Relaxed structures: F-43m LiZnP(110) on F-43m BeSe(110)

3 cells of LiZnP(110) on 4 of BeSe(110), with [1-1-2] along [1-10]; the film is strained by +4.6% and +4.6% in the plane and −1.8% along its normal. The learned potential PET-MAD placed the film on the substrate, for up to three pairs of terminations. DFT then relaxed up to 6 Å on each side of the interface, with the rest of the substrate held and the rest of the film rigid, and the same atoms of each slab alone.

The interface (40 Be, 33 Li, 33 P, 40 Se and 33 Zn atoms), relaxed in r2SCAN+rVV10:
179
Lattice="7.291 0 0 0 10.311 0 0 0 51.84" pbc="T T F"
Se 0.002 1.208 6.715
Se 3.648 1.208 6.715
Se 0.002 6.363 6.715
Se 3.648 6.363 6.715
Be 1.825 2.209 7.263
Be 5.47 2.209 7.263
Be 1.825 7.365 7.263
Be 5.47 7.365 7.263
Be 0.003 0.011 8.593
Be 3.648 0.011 8.593
Be 0.003 5.167 8.593
Be 3.648 5.167 8.593
Se 1.824 3.871 8.655
Se 5.47 3.871 8.655
Se 1.824 9.027 8.655
Se 5.47 9.027 8.655
Se 0.001 1.28 10.462
Se 3.646 1.28 10.462
Be 1.824 2.573 10.484
Be 5.47 2.573 10.484
Se 0.001 6.436 10.462
Se 3.646 6.436 10.462
Be 1.824 7.729 10.484
Be 5.47 7.729 10.484
Be 0 0 12.284
Be 3.646 0 12.284
Se 1.823 3.867 12.284
Se 5.468 3.867 12.284
Be 0 5.155 12.284
Be 3.646 5.155 12.284
Se 1.823 9.022 12.284
Se 5.468 9.022 12.284
Se 0 1.289 14.107
Se 3.646 1.289 14.107
Be 1.823 2.578 14.107
Be 5.468 2.578 14.107
Se 0 6.444 14.107
Se 3.646 6.444 14.107
Be 1.823 7.733 14.107
Be 5.468 7.733 14.107
Be 0 0 15.929
Be 3.646 0 15.929
Se 1.823 3.867 15.929
Se 5.468 3.867 15.929
Be 0 5.155 15.929
Be 3.646 5.155 15.929
Se 1.823 9.022 15.929
Se 5.468 9.022 15.929
Se 0 1.289 17.752
Se 3.646 1.289 17.752
Be 1.823 2.578 17.752
Be 5.468 2.578 17.752
Se 0 6.444 17.752
Se 3.646 6.444 17.752
Be 1.823 7.733 17.752
Be 5.468 7.733 17.752
Se 5.475 3.889 19.527
Be 3.642 5.164 19.546
Se 1.823 3.881 19.559
Be 0.008 5.187 19.609
Se 1.814 9.004 19.6
Se 5.47 9.004 19.579
Be 3.644 10.283 19.573
Be 7.29 10.298 19.554
Se 0.011 1.276 21.331
Be 5.455 2.524 21.27
Se 3.643 1.263 21.372
Be 1.821 2.576 21.362
Se 3.631 6.498 21.39
Be 1.798 7.73 21.443
Be 5.497 7.752 21.436
Se 0.001 6.446 21.503
Be 3.58 4.785 22.663
Se 5.383 3.762 23.029
Be 7.248 0.137 23.236
Se 1.787 3.79 23.226
Be 3.877 0.203 23.34
Be 7.158 5.001 23.291
Se 5.513 8.999 23.266
Se 1.898 9.217 23.272
Li 1.835 1.728 24.718
Zn 6.667 1.31 25.028
Li 6.678 7.688 25.135
P 4.238 1.225 25.307
P 6.954 5.285 25.398
P 2.068 8.333 25.44
Li 4.893 3.729 25.463
Zn 1.787 5.998 25.783
Zn 4.203 9.261 25.811
Li 0.699 3.925 27.112
P 0.68 1.455 27.233
Zn 3.077 2.188 27.231
P 3.261 4.853 27.216
Zn 0.736 9.313 27.248
Zn 5.675 5.851 27.27
Li 5.604 0.618 27.37
P 5.676 8.377 27.393
Li 3.454 7.314 27.505
Li 1.961 0.584 29.224
P 4.345 1.493 29.243
Zn 6.856 2.343 29.213
Li 4.452 4.019 29.221
P 6.843 4.898 29.226
Zn 1.969 5.667 29.205
P 1.975 8.343 29.182
Li 6.922 7.423 29.288
Zn 4.386 9.257 29.283
Li 5.641 0.589 31.204
P 0.744 1.47 31.205
Zn 3.181 2.328 31.204
Li 0.78 4.026 31.204
P 3.174 4.907 31.205
Zn 5.611 5.765 31.204
Li 3.21 7.463 31.204
P 5.605 8.344 31.205
Zn 0.75 9.202 31.204
Li 1.995 0.589 33.18
P 4.389 1.47 33.181
Zn 6.826 2.328 33.18
Li 4.426 4.026 33.18
P 6.82 4.907 33.181
Zn 1.966 5.765 33.18
Li 6.856 7.463 33.18
P 1.959 8.344 33.181
Zn 4.396 9.202 33.18
Li 5.641 0.589 35.156
P 0.744 1.47 35.157
Zn 3.181 2.328 35.156
Li 0.78 4.026 35.156
P 3.174 4.907 35.157
Zn 5.611 5.765 35.156
Li 3.21 7.463 35.156
P 5.605 8.344 35.157
Zn 0.75 9.202 35.156
Li 1.995 0.589 37.132
P 4.389 1.47 37.133
Zn 6.826 2.328 37.132
Li 4.426 4.026 37.132
P 6.82 4.907 37.133
Zn 1.966 5.765 37.132
Li 6.856 7.463 37.132
P 1.959 8.344 37.133
Zn 4.396 9.202 37.132
Li 5.641 0.589 39.108
P 0.744 1.47 39.109
Zn 3.181 2.328 39.108
Li 0.78 4.026 39.108
P 3.174 4.907 39.109
Zn 5.611 5.765 39.108
Li 3.21 7.463 39.108
P 5.605 8.344 39.109
Zn 0.75 9.202 39.108
Li 1.996 0.59 41.076
P 4.384 1.476 41.059
Zn 6.81 2.338 41.07
Li 4.426 4.027 41.076
P 6.814 4.913 41.059
Zn 1.95 5.775 41.07
Li 6.857 7.464 41.076
P 1.954 8.351 41.059
Zn 4.38 9.212 41.07
Li 5.698 0.548 42.979
Li 0.838 3.985 42.979
Li 3.268 7.422 42.979
P 0.78 1.448 43.097
Zn 3.215 2.304 43.074
P 3.211 4.885 43.097
Zn 5.645 5.741 43.074
P 5.641 8.322 43.097
Zn 0.784 9.178 43.074
Zn 6.524 2.542 44.577
Zn 1.664 5.979 44.577
Zn 4.094 9.416 44.577
P 4.41 1.457 44.992
P 6.84 4.894 44.992
P 1.98 8.331 44.992
Li 1.983 0.603 45.175
Li 4.414 4.04 45.175
Li 6.844 7.477 45.175

The strained slab of F-43m LiZnP(110) alone (33 Li, 33 P and 33 Zn atoms), relaxed in r2SCAN+rVV10:
99
Lattice="7.291 0 0 0 10.311 0 0 0 33.6" pbc="T T F"
Li 1.975 0.602 6.743
Li 4.407 4.042 6.743
Li 6.836 7.477 6.743
P 4.412 1.458 6.952
P 6.843 4.895 6.952
P 1.982 8.331 6.952
Zn 6.521 2.543 7.397
Zn 1.661 5.981 7.396
Zn 4.091 9.418 7.396
P 0.78 1.449 8.865
Zn 3.225 2.295 8.87
P 3.21 4.886 8.865
Zn 5.655 5.732 8.871
P 5.64 8.323 8.865
Zn 0.794 9.169 8.871
Li 5.704 0.544 8.966
Li 0.844 3.98 8.966
Li 3.274 7.418 8.967
Li 2 0.581 10.874
P 4.39 1.47 10.896
Zn 6.825 2.326 10.888
Li 4.43 4.017 10.875
P 6.821 4.907 10.896
Zn 1.964 5.764 10.888
Li 6.86 7.455 10.875
P 1.96 8.344 10.896
Zn 4.394 9.201 10.889
Li 5.647 0.583 12.851
P 0.75 1.464 12.852
Zn 3.187 2.322 12.851
Li 0.786 4.02 12.851
P 3.181 4.901 12.852
Zn 5.617 5.759 12.851
Li 3.217 7.457 12.851
P 5.611 8.338 12.852
Zn 0.757 9.196 12.851
Li 2.002 0.583 14.827
P 4.396 1.464 14.828
Zn 6.833 2.322 14.827
Li 4.432 4.02 14.827
P 6.826 4.901 14.828
Zn 1.972 5.759 14.827
Li 6.862 7.457 14.827
P 1.966 8.338 14.828
Zn 4.402 9.196 14.827
Li 5.647 0.583 16.803
P 0.75 1.464 16.804
Zn 3.187 2.322 16.803
Li 0.786 4.02 16.803
P 3.181 4.901 16.804
Zn 5.617 5.759 16.803
Li 3.217 7.457 16.803
P 5.611 8.338 16.804
Zn 0.757 9.196 16.803
Li 2.002 0.583 18.779
P 4.396 1.464 18.78
Zn 6.833 2.322 18.779
Li 4.432 4.02 18.779
P 6.826 4.901 18.78
Zn 1.972 5.759 18.779
Li 6.862 7.457 18.779
P 1.966 8.338 18.78
Zn 4.402 9.196 18.779
Li 5.647 0.583 20.754
P 0.75 1.464 20.756
Zn 3.187 2.322 20.755
Li 0.786 4.02 20.754
P 3.181 4.901 20.756
Zn 5.617 5.759 20.755
Li 3.217 7.457 20.754
P 5.611 8.338 20.756
Zn 0.757 9.196 20.755
Li 2.002 0.585 22.723
P 4.39 1.471 22.706
Zn 6.817 2.333 22.716
Li 4.433 4.022 22.723
P 6.821 4.908 22.706
Zn 1.956 5.77 22.716
Li 6.863 7.459 22.723
P 1.96 8.345 22.706
Zn 4.386 9.207 22.716
Li 5.704 0.543 24.625
Li 0.844 3.98 24.625
Li 3.274 7.417 24.625
P 0.787 1.442 24.743
Zn 3.221 2.298 24.72
P 3.217 4.879 24.743
Zn 5.651 5.735 24.72
P 5.647 8.316 24.743
Zn 0.79 9.172 24.72
Zn 6.53 2.537 26.224
Zn 1.67 5.974 26.224
Zn 4.1 9.411 26.224
P 4.416 1.451 26.639
P 6.846 4.888 26.639
P 1.986 8.325 26.639
Li 1.99 0.598 26.821
Li 4.42 4.035 26.821
Li 6.85 7.471 26.821
